Relaxed surfaces of Ti3TaC4 (Pm-3m)

Miller indices refer to the conventional cell with roughly a = 4.4 Å. A slab's termination, or an adsorbate's site, needn't be the most stable one. Unless it was free, the lattice is the bulk crystal's, which may come from another functional.

A (100) slab (12 C, 3 Ta and 9 Ti atoms), relaxed in r2SCAN with the first 8 atoms held:
24
Lattice="4.3658 0 0 0 4.3658 0 0 0 25.8146" pbc="T T F"
Ta 0 0 11.816
C 2.183 0 11.816
C 0 2.183 11.816
Ti 2.183 2.183 11.816
C 0 0 13.999
Ti 2.183 0 13.999
Ti 0 2.183 13.999
C 2.183 2.183 13.999
C 2.183 0 7.416
C 0 2.183 7.416
Ta 0 0 7.559
Ti 2.183 2.183 7.561
C 0 0 9.599
C 2.183 2.183 9.616
Ti 2.183 0 9.678
Ti 0 2.183 9.678
Ta 0 0 16.156
C 2.183 0 16.198
C 0 2.183 16.198
Ti 2.183 2.183 16.153
Ti 2.183 0 18.279
Ti 0 2.183 18.279
C 0 0 18.372
C 2.183 2.183 18.372
